Relaxed structures: P-4m2 InGaP2(100) [zincblende (110)] on Fd-3m Lu2Sn2O7(110)

3 cells of InGaP2(100) on 1 of Lu2Sn2O7(110), with [011] along [1-10]; the film is strained by +4.9% and +3.5% in the plane and −2.1% along its normal. The learned potential PET-MAD placed the film on the substrate, for up to three pairs of terminations. DFT then relaxed up to 6 Å on each side of the interface, with the rest of the substrate held and the rest of the film rigid, and the same atoms of each slab alone.

The interface (18 Ga, 18 In, 20 Lu, 70 O, 36 P and 20 Sn atoms), relaxed in r2SCAN+rVV10:
182
Lattice="7.2409 0 0 0 10.2401 0 0 0 56" pbc="T T F"
O 1.722 7.585 7.056
O 5.515 7.587 7.059
Sn 7.239 8.691 7.252
Lu 3.616 8.933 7.365
O 1.474 10.149 7.392
O 5.764 10.148 7.393
O 3.619 0.837 8.403
O 7.24 2.201 8.847
Sn 1.728 1.209 8.919
Sn 5.511 1.209 8.919
O 3.618 5.101 8.907
O 7.238 5.31 9.118
Lu 1.815 6.453 9.064
Lu 5.422 6.455 9.061
O 0 8.06 9.125
O 3.619 7.937 9.154
O 2.063 2.606 10.368
O 5.174 2.607 10.367
O 1.659 0.01 10.549
O 5.583 0.01 10.548
Sn 3.62 3.919 10.596
Lu -0.001 3.9 10.674
Sn 0 9.012 10.867
O 2.054 5.109 11.107
O 5.184 5.111 11.108
Lu 3.622 8.85 11.06
O 1.563 7.726 11.176
O 5.678 7.727 11.178
Lu 1.83 1.363 12.618
Lu 5.411 1.359 12.621
O -0.001 2.585 12.596
O 3.62 2.962 12.553
O 0 9.955 12.64
O 3.619 0.043 12.699
O 7.239 5.459 12.677
Sn 1.794 6.372 12.664
Sn 5.445 6.373 12.665
O 3.619 7.306 12.694
O 2.05 5.12 14.223
O 5.191 5.12 14.223
O 1.571 7.68 14.223
O 5.67 7.68 14.223
Lu 0 3.84 14.463
Sn 3.62 3.84 14.463
Sn 0 8.96 14.463
Lu 3.62 8.96 14.463
O 1.571 0 14.702
O 5.67 0 14.702
O 2.05 2.56 14.702
O 5.191 2.56 14.702
O 3.62 0.338 16.273
Sn 1.81 1.28 16.273
Sn 5.431 1.28 16.273
O 0 2.221 16.273
O 3.62 4.782 16.273
O 0 5.12 16.273
Lu 1.81 6.4 16.273
Lu 5.431 6.4 16.273
O 3.62 7.68 16.273
O 0 8.019 16.273
O 1.571 0 17.844
O 5.67 0 17.844
O 2.05 2.56 17.844
O 5.191 2.56 17.844
Lu 0 3.84 18.083
Sn 3.62 3.84 18.083
Sn 0 8.96 18.083
Lu 3.62 8.96 18.083
O 2.05 5.12 18.323
O 5.191 5.12 18.323
O 1.571 7.68 18.323
O 5.67 7.68 18.323
O 3.612 0.027 19.773
O 7.234 2.567 19.795
O 7.24 5.477 19.843
Lu 1.811 1.323 19.863
Lu 5.42 1.324 19.859
Sn 1.817 6.392 19.877
Sn 5.423 6.392 19.873
O 3.62 7.367 19.852
O 0.009 9.938 19.936
O 3.622 2.857 20.054
O 2.129 5.098 21.378
O 5.116 5.12 21.401
O 1.516 7.69 21.424
O 5.731 7.681 21.416
Lu 3.619 8.849 21.48
Lu 7.234 4.061 21.582
Sn 7.239 9.017 21.731
O 5.428 0.009 21.83
O 1.803 0.015 21.873
O 1.688 2.686 22.025
O 5.523 2.678 22.037
Sn 3.621 3.786 21.985
O 7.234 5.341 23.269
O 3.646 7.793 23.307
Sn 5.322 1.239 23.426
Sn 1.845 1.288 23.446
Lu 1.869 6.381 23.381
Lu 5.383 6.381 23.366
O 3.636 5.053 23.579
O 7.187 8.271 23.602
O 3.595 2.189 23.75
O 7.2 1.243 24.132
O 2.018 10.005 24.707
O 5.099 9.97 24.673
Sn 0.002 9.535 25.186
Lu 3.51 8.583 25.267
O 1.965 7.083 25.434
O 5.2 7.058 25.723
P 1.063 3.527 27.026
In 1.184 6.105 27.091
P 5.93 7.017 27.182
P 3.688 0.122 27.462
In 3.33 2.613 27.554
In 6.067 9.536 27.742
Ga 0.103 2.895 29.111
P 4.995 3.747 29.097
Ga 4.734 6.186 29.098
P 2.493 7.158 29.096
Ga 2.507 9.616 29.313
P 0.307 0.433 29.358
In 3.652 2.826 31.128
P 1.168 3.644 31.138
In 1.217 6.236 31.114
P 5.959 7.02 31.06
P 3.619 0.22 31.227
In 6.062 9.625 31.186
P 0.166 0.36 33.093
Ga 0.031 2.824 33.093
P 4.993 3.774 33.093
Ga 4.859 6.238 33.093
P 2.579 7.187 33.093
Ga 2.445 9.651 33.093
P 3.589 0.211 35.044
In 3.645 2.815 35.045
P 1.176 3.624 35.044
In 1.232 6.228 35.045
P 6.003 7.037 35.044
In 6.059 9.642 35.045
P 0.166 0.36 36.995
Ga 0.031 2.824 36.995
P 4.993 3.774 36.995
Ga 4.859 6.238 36.995
P 2.579 7.187 36.995
Ga 2.445 9.651 36.995
P 3.589 0.211 38.946
In 3.645 2.815 38.947
P 1.176 3.624 38.946
In 1.232 6.228 38.947
P 6.003 7.037 38.946
In 6.059 9.642 38.947
P 0.166 0.36 40.897
Ga 0.031 2.824 40.897
P 4.993 3.774 40.897
Ga 4.859 6.238 40.897
P 2.579 7.187 40.897
Ga 2.445 9.651 40.897
P 3.589 0.211 42.848
In 3.645 2.815 42.849
P 1.176 3.624 42.848
In 1.232 6.228 42.849
P 6.003 7.037 42.848
In 6.059 9.642 42.849
P 0.143 0.333 44.829
Ga 0.022 2.807 44.771
P 4.971 3.746 44.829
Ga 4.849 6.22 44.771
P 2.557 7.16 44.829
Ga 2.435 9.633 44.771
P 3.606 0.223 46.713
P 1.193 3.636 46.713
P 6.02 7.05 46.713
In 3.644 2.81 46.857
In 1.23 6.223 46.857
In 6.058 9.637 46.857
Ga 6.969 2.61 48.241
Ga 4.556 6.023 48.241
Ga 2.142 9.437 48.241
P 0.093 0.305 48.901
P 4.921 3.718 48.901
P 2.507 7.131 48.901

The strained slab of P-4m2 InGaP2(100) [zincblende (110)] alone (18 Ga, 18 In and 36 P atoms), relaxed in r2SCAN+rVV10:
72
Lattice="7.2409 0 0 0 10.2401 0 0 0 35.84" pbc="T T F"
P 3.42 0.202 7.047
P 1.007 3.615 7.047
P 5.834 7.029 7.047
In 3.275 2.659 7.582
In 0.861 6.072 7.582
In 5.689 9.486 7.582
P 0.122 0.431 9.057
Ga 7.232 2.898 9.058
P 4.949 3.844 9.057
Ga 4.818 6.311 9.058
P 2.535 7.258 9.057
Ga 2.404 9.725 9.058
P 3.521 0.279 11.052
In 3.595 2.889 11.059
P 1.107 3.692 11.052
In 1.182 6.303 11.059
P 5.934 7.106 11.052
In 6.009 9.716 11.059
P 0.119 0.434 13.003
Ga 7.226 2.898 13.002
P 4.946 3.847 13.003
Ga 4.812 6.311 13.002
P 2.533 7.261 13.003
Ga 2.398 9.725 13.002
P 3.543 0.284 14.953
In 3.599 2.889 14.955
P 1.129 3.698 14.953
In 1.185 6.302 14.955
P 5.956 7.111 14.953
In 6.012 9.715 14.955
P 0.119 0.434 16.905
Ga 7.226 2.898 16.904
P 4.946 3.847 16.905
Ga 4.812 6.311 16.904
P 2.533 7.261 16.905
Ga 2.398 9.725 16.904
P 3.543 0.284 18.855
In 3.599 2.889 18.857
P 1.129 3.698 18.855
In 1.185 6.302 18.857
P 5.956 7.111 18.855
In 6.012 9.715 18.857
P 0.119 0.434 20.807
Ga 7.226 2.898 20.806
P 4.946 3.847 20.807
Ga 4.812 6.311 20.806
P 2.533 7.261 20.807
Ga 2.398 9.725 20.806
P 3.543 0.284 22.757
In 3.599 2.889 22.759
P 1.129 3.698 22.757
In 1.185 6.302 22.759
P 5.956 7.111 22.757
In 6.012 9.715 22.759
P 0.097 0.407 24.738
Ga 7.216 2.88 24.68
P 4.924 3.82 24.738
Ga 4.802 6.294 24.68
P 2.51 7.234 24.738
Ga 2.389 9.707 24.68
P 3.56 0.297 26.622
P 1.146 3.71 26.622
P 5.973 7.124 26.622
In 3.598 2.884 26.766
In 1.184 6.297 26.766
In 6.011 9.71 26.766
Ga 6.923 2.683 28.151
Ga 4.509 6.097 28.151
Ga 2.095 9.51 28.151
P 0.047 0.378 28.81
P 4.874 3.792 28.81
P 2.461 7.205 28.81

The interface (18 Ga, 18 In, 20 Lu, 70 O, 36 P and 20 Sn atoms), relaxed in r2SCAN+rVV10:
182
Lattice="7.2409 0 0 0 10.2401 0 0 0 56" pbc="T T F"
O 1.722 7.585 7.107
O 5.515 7.587 7.11
Sn 7.239 8.691 7.303
Lu 3.616 8.933 7.416
O 1.474 10.149 7.443
O 5.764 10.148 7.444
O 3.619 0.837 8.454
O 7.24 2.201 8.898
Sn 1.728 1.209 8.97
Sn 5.511 1.209 8.97
O 3.618 5.101 8.958
Lu 1.815 6.453 9.115
Lu 5.422 6.455 9.112
O 7.238 5.31 9.169
O 3.619 7.937 9.205
O 0 8.06 9.176
O 2.063 2.606 10.419
O 5.174 2.607 10.418
O 1.659 0.01 10.6
O 5.583 0.01 10.599
Sn 3.62 3.919 10.647
Lu -0.001 3.9 10.725
Sn 0 9.012 10.918
Lu 3.622 8.85 11.111
O 2.054 5.109 11.158
O 5.184 5.111 11.159
O 1.563 7.726 11.227
O 5.678 7.727 11.229
O -0.001 2.585 12.647
O 3.62 2.962 12.604
Lu 1.83 1.363 12.67
Lu 5.411 1.359 12.672
O 7.239 5.459 12.727
Sn 1.794 6.372 12.715
Sn 5.445 6.373 12.716
O 3.619 7.306 12.745
O 0 9.955 12.691
O 3.619 0.043 12.75
O 2.05 5.12 14.274
O 5.191 5.12 14.274
O 1.571 7.68 14.274
O 5.67 7.68 14.274
Lu 0 3.84 14.514
Sn 3.62 3.84 14.514
Sn 0 8.96 14.514
Lu 3.62 8.96 14.514
O 1.571 0 14.753
O 5.67 0 14.753
O 2.05 2.56 14.753
O 5.191 2.56 14.753
O 3.62 0.338 16.324
Sn 1.81 1.28 16.324
Sn 5.431 1.28 16.324
O 0 2.221 16.324
O 3.62 4.782 16.324
O 0 5.12 16.324
Lu 1.81 6.4 16.324
Lu 5.431 6.4 16.324
O 3.62 7.68 16.324
O 0 8.019 16.324
O 1.571 0 17.895
O 5.67 0 17.895
O 2.05 2.56 17.895
O 5.191 2.56 17.895
Lu 0 3.84 18.134
Sn 3.62 3.84 18.134
Sn 0 8.96 18.134
Lu 3.62 8.96 18.134
O 2.05 5.12 18.374
O 5.191 5.12 18.374
O 1.571 7.68 18.374
O 5.67 7.68 18.374
O 3.607 0.027 19.865
Lu 1.815 1.321 19.924
Lu 5.408 1.335 19.917
O 7.24 2.559 19.933
O 0 5.442 19.915
Sn 1.792 6.387 19.923
Sn 5.452 6.387 19.922
O 3.623 7.333 19.907
O 3.619 2.928 20.008
O 0.028 9.909 19.976
O 2.06 5.124 21.461
O 5.176 5.136 21.469
O 1.554 7.707 21.459
O 5.699 7.695 21.47
Lu 3.616 8.831 21.517
Lu 0.01 3.924 21.805
Sn 0.004 8.994 21.798
O 5.53 0.008 21.903
Sn 3.621 3.91 21.911
O 1.69 0.019 22.007
O 2.017 2.643 22.093
O 5.239 2.644 22.058
O 7.231 5.304 23.369
Lu 5.402 6.395 23.448
O 3.629 7.889 23.422
Sn 5.51 1.26 23.481
Lu 1.823 6.411 23.481
Sn 1.759 1.309 23.574
O 3.628 5.054 23.621
O 0.026 8.035 23.606
O 7.238 2.196 23.685
O 3.649 1.119 24.149
O 5.694 9.972 24.735
O 1.685 10.024 24.885
Lu 3.692 9.208 25.065
Sn 0.139 8.866 25.459
O 1.649 7.096 25.621
O 5.353 7.089 25.689
P 1.417 3.438 26.861
Ga 1.143 6.003 27.077
P 5.941 6.843 27.193
P 3.939 0.066 27.504
Ga 3.38 2.393 27.684
Ga 6.106 9.204 27.786
In 0.133 2.619 28.983
In 4.61 5.867 29.138
P 2.215 6.743 29.147
P 4.849 3.327 29.249
In 2.461 9.299 29.286
P 0.095 0.028 29.416
P 6.105 6.884 31.045
P 1.346 3.481 31.105
Ga 1.172 5.944 31.143
P 3.795 0.061 31.209
Ga 3.638 2.517 31.181
Ga 6.047 9.36 31.209
In 0.001 2.534 33.107
P 4.772 3.343 33.105
In 4.828 5.947 33.107
P 2.358 6.756 33.105
In 2.414 9.361 33.107
P 7.186 10.17 33.105
P 3.762 0.079 35.057
Ga 3.628 2.543 35.056
P 1.348 3.493 35.057
Ga 1.214 5.957 35.056
P 6.176 6.906 35.057
Ga 6.041 9.37 35.056
In 0.001 2.534 37.009
P 4.772 3.343 37.007
In 4.828 5.947 37.009
P 2.358 6.756 37.007
In 2.414 9.361 37.009
P 7.186 10.17 37.007
P 3.762 0.079 38.959
Ga 3.628 2.543 38.958
P 1.348 3.493 38.959
Ga 1.214 5.957 38.958
P 6.176 6.906 38.959
Ga 6.041 9.37 38.958
In 0.001 2.534 40.911
P 4.772 3.343 40.909
In 4.828 5.947 40.911
P 2.358 6.756 40.909
In 2.414 9.361 40.911
P 7.186 10.17 40.909
P 3.762 0.079 42.861
Ga 3.628 2.543 42.86
P 1.348 3.493 42.861
Ga 1.214 5.957 42.86
P 6.176 6.906 42.861
Ga 6.041 9.37 42.86
In 7.231 2.532 44.791
P 4.745 3.334 44.813
In 4.817 5.945 44.791
P 2.332 6.747 44.813
In 2.403 9.359 44.791
P 7.159 10.161 44.813
P 3.75 0.07 46.806
Ga 3.613 2.533 46.803
P 1.336 3.484 46.806
Ga 1.2 5.946 46.803
P 6.163 6.897 46.806
Ga 6.027 9.36 46.803
In 6.9 2.305 48.283
In 4.487 5.718 48.283
In 2.073 9.132 48.283
P 4.634 3.26 48.828
P 2.22 6.673 48.828
P 7.047 10.087 48.828

The strained slab of P-4m2 InGaP2(100) [zincblende (110)] alone (18 Ga, 18 In and 36 P atoms), relaxed in r2SCAN+rVV10:
72
Lattice="7.2409 0 0 0 10.2401 0 0 0 35.84" pbc="T T F"
P 3.735 0.11 7.03
P 1.322 3.523 7.03
P 6.149 6.937 7.03
Ga 3.356 2.401 7.705
Ga 0.942 5.815 7.704
Ga 5.769 9.228 7.704
In 0.045 2.62 9.074
In 4.872 6.034 9.075
In 2.458 9.447 9.075
P 0.005 0.033 9.216
P 4.833 3.447 9.216
P 2.419 6.86 9.216
P 3.776 0.146 11.104
P 1.362 3.559 11.104
P 6.19 6.973 11.104
Ga 3.657 2.62 11.159
Ga 1.243 6.033 11.159
Ga 6.071 9.447 11.159
P 7.219 0.02 13.085
In 0.034 2.624 13.086
P 4.805 3.434 13.085
In 4.861 6.038 13.086
P 2.392 6.847 13.085
In 2.447 9.451 13.086
P 3.795 0.17 15.036
Ga 3.661 2.634 15.036
P 1.382 3.583 15.036
Ga 1.247 6.047 15.036
P 6.209 6.997 15.036
Ga 6.074 9.461 15.036
P 7.219 0.02 16.987
In 0.034 2.624 16.988
P 4.805 3.434 16.987
In 4.861 6.038 16.988
P 2.392 6.847 16.987
In 2.447 9.451 16.988
P 3.795 0.17 18.938
Ga 3.661 2.634 18.938
P 1.382 3.583 18.938
Ga 1.247 6.047 18.938
P 6.209 6.997 18.938
Ga 6.074 9.461 18.938
P 7.219 0.02 20.889
In 0.034 2.624 20.89
P 4.805 3.434 20.889
In 4.861 6.038 20.89
P 2.392 6.847 20.889
In 2.447 9.451 20.89
P 3.795 0.17 22.84
Ga 3.661 2.634 22.84
P 1.382 3.583 22.84
Ga 1.247 6.047 22.84
P 6.209 6.997 22.84
Ga 6.074 9.461 22.84
P 7.192 0.011 24.793
In 0.023 2.623 24.77
P 4.779 3.425 24.793
In 4.85 6.036 24.77
P 2.365 6.838 24.793
In 2.437 9.449 24.77
P 3.783 0.161 26.785
Ga 3.647 2.624 26.782
P 1.369 3.574 26.785
Ga 1.233 6.037 26.782
P 6.196 6.988 26.785
Ga 6.06 9.45 26.782
In 6.934 2.395 28.263
In 4.52 5.809 28.263
In 2.106 9.222 28.263
P 4.667 3.351 28.808
P 2.253 6.764 28.808
P 7.08 10.177 28.808
